Relaxed structures: Sr2Ni3

Films of Sr2Ni3 with (110) faces were cut to different thicknesses. Each has the bulk's composition, and bare surfaces. The in-plane lattice was held at the bulk's, and all atoms relaxed.

Sr2Ni3 (Cmce), relaxed in PBEsol (our DFT code):
{"group": "Cmce", "cell": {"a": 4.964, "b": 10.207, "c": 7.655}, "sites": [["Ni", "4a", 0, 0, 0], ["Ni", "8e", 0.25, 0.0815, 0.25], ["Sr", "8f", 0, 0.1565, 0.5931]]}

Sr2Ni3 (Cmce), relaxed in r2SCAN+rVV10 (our DFT code):
{"group": "Cmce", "cell": {"a": 4.971, "b": 10.314, "c": 7.683}, "sites": [["Ni", "4a", 0, 0, 0], ["Ni", "8e", 0.25, 0.0809, 0.25], ["Sr", "8f", 0, 0.1566, 0.5925]]}

Sr2Ni3 (Cmce), relaxed in LDA (SIESTA):
{"group": "Cmce", "cell": {"a": 4.875, "b": 10.095, "c": 7.503}, "sites": [["Ni", "4a", 0, 0, 0], ["Ni", "8e", 0.25, 0.0807, 0.25], ["Sr", "8f", 0, 0.1577, 0.5933]]}

The (110) surface of Sr2Ni3 (Cmce), 4.5 Å film, relaxed in r2SCAN (our DFT code):
10
Lattice="7.7224 0 0 0 5.7651 0 0 0 16.7366" pbc="T T F"
Sr 0.985 0.213 6.624
Sr 4.846 3.095 6.624
Ni 4.32 0.213 8.368
Ni 6.508 1.373 8.368
Ni 2.647 1.934 8.368
Ni 0.459 3.095 8.368
Ni 2.647 4.256 8.368
Ni 6.508 4.817 8.368
Sr 0.985 0.213 10.113
Sr 4.846 3.095 10.113

The (110) surface of Sr2Ni3 (Cmce), 4.5 Å film, relaxed in PBEsol (our DFT code):
10
Lattice="7.6554 0 0 0 5.675 0 0 0 16.7366" pbc="T T F"
Sr 0.96 0.209 6.644
Sr 4.787 3.047 6.644
Ni 4.31 0.209 8.368
Ni 6.455 1.373 8.368
Ni 2.627 1.883 8.368
Ni 0.482 3.047 8.368
Ni 2.627 4.211 8.368
Ni 6.455 4.72 8.368
Sr 0.96 0.209 10.093
Sr 4.787 3.047 10.093

The (110) surface of Sr2Ni3 (Cmce), 4.5 Å film, relaxed in r2SCAN+rVV10 (our DFT code):
10
Lattice="7.6833 0 0 0 5.7252 0 0 0 16.7366" pbc="T T F"
Sr 0.975 0.211 6.618
Sr 4.816 3.074 6.618
Ni 4.306 0.211 8.368
Ni 6.476 1.371 8.368
Ni 2.635 1.914 8.368
Ni 0.464 3.074 8.368
Ni 2.635 4.233 8.368
Ni 6.476 4.777 8.368
Sr 0.975 0.211 10.119
Sr 4.816 3.074 10.119

The (110) surface of Sr2Ni3 (Cmce), 4.5 Å film, relaxed in LDA (SIESTA):
10
Lattice="7.5036 0 0 0 5.605 0 0 0 16.7366" pbc="T T F"
Sr 0.97 0.207 6.683
Sr 4.722 3.009 6.683
Ni 4.19 0.207 8.368
Ni 6.314 1.345 8.368
Ni 2.562 1.871 8.368
Ni 0.439 3.009 8.368
Ni 2.562 4.148 8.368
Ni 6.314 4.673 8.368
Sr 0.97 0.207 10.054
Sr 4.722 3.009 10.054

The (110) surface of Sr2Ni3 (Cmce), 6.7 Å film, relaxed in r2SCAN (our DFT code):
15
Lattice="7.7224 0 0 0 5.7651 0 0 0 18.9686" pbc="T T F"
Sr 7.074 2.288 6.278
Ni 5.814 5.601 6.817
Ni 3.869 0.92 7.56
Sr 0.936 5.179 7.907
Ni 1.966 2.133 8.224
Sr 4.448 3.696 8.419
Ni 5.859 0.999 8.789
Ni 0 2.205 9.484
Ni 1.864 3.411 10.179
Sr 3.275 0.715 10.549
Ni 5.757 2.278 10.745
Sr 6.786 4.996 11.061
Ni 3.854 3.491 11.409
Ni 1.908 4.575 12.152
Sr 0.649 2.122 12.69

The (110) surface of Sr2Ni3 (Cmce), 6.7 Å film, relaxed in PBEsol (our DFT code):
15
Lattice="7.6554 0 0 0 5.675 0 0 0 18.9686" pbc="T T F"
Sr 6.971 2.254 6.334
Ni 5.786 5.458 6.828
Ni 3.84 0.891 7.538
Sr 0.932 5.098 7.918
Ni 1.945 2.11 8.201
Sr 4.416 3.629 8.469
Ni 5.803 0.958 8.799
Ni 0 2.171 9.484
Ni 1.853 3.383 10.17
Sr 3.239 0.712 10.5
Ni 5.71 2.231 10.767
Sr 6.724 4.919 11.05
Ni 3.815 3.45 11.43
Ni 1.869 4.559 12.141
Sr 0.684 2.087 12.634

The (110) surface of Sr2Ni3 (Cmce), 6.7 Å film, relaxed in r2SCAN+rVV10 (our DFT code):
15
Lattice="7.6833 0 0 0 5.7252 0 0 0 18.9686" pbc="T T F"
Sr 7.031 2.278 6.268
Ni 5.783 5.553 6.814
Ni 3.844 0.914 7.555
Sr 0.931 5.142 7.907
Ni 1.953 2.127 8.22
Sr 4.432 3.671 8.429
Ni 5.827 0.986 8.787
Ni 0 2.19 9.484
Ni 1.856 3.394 10.181
Sr 3.251 0.709 10.54
Ni 5.731 2.252 10.749
Sr 6.753 4.963 11.062
Ni 3.839 3.466 11.413
Ni 1.901 4.552 12.154
Sr 0.652 2.101 12.7

The (110) surface of Sr2Ni3 (Cmce), 6.7 Å film, relaxed in LDA (SIESTA):
15
Lattice="7.5036 0 0 0 5.605 0 0 0 18.9686" pbc="T T F"
Sr 6.842 2.229 6.448
Ni 5.688 5.389 6.939
Ni 3.763 0.875 7.59
Sr 0.915 5.03 7.955
Ni 1.903 2.063 8.193
Sr 4.324 3.586 8.469
Ni 5.674 0.954 8.855
Ni 0 2.144 9.484
Ni 1.83 3.334 10.114
Sr 3.18 0.701 10.499
Ni 5.601 2.225 10.776
Sr 6.588 4.863 11.014
Ni 3.74 3.413 11.379
Ni 1.816 4.504 12.029
Sr 0.661 2.059 12.521
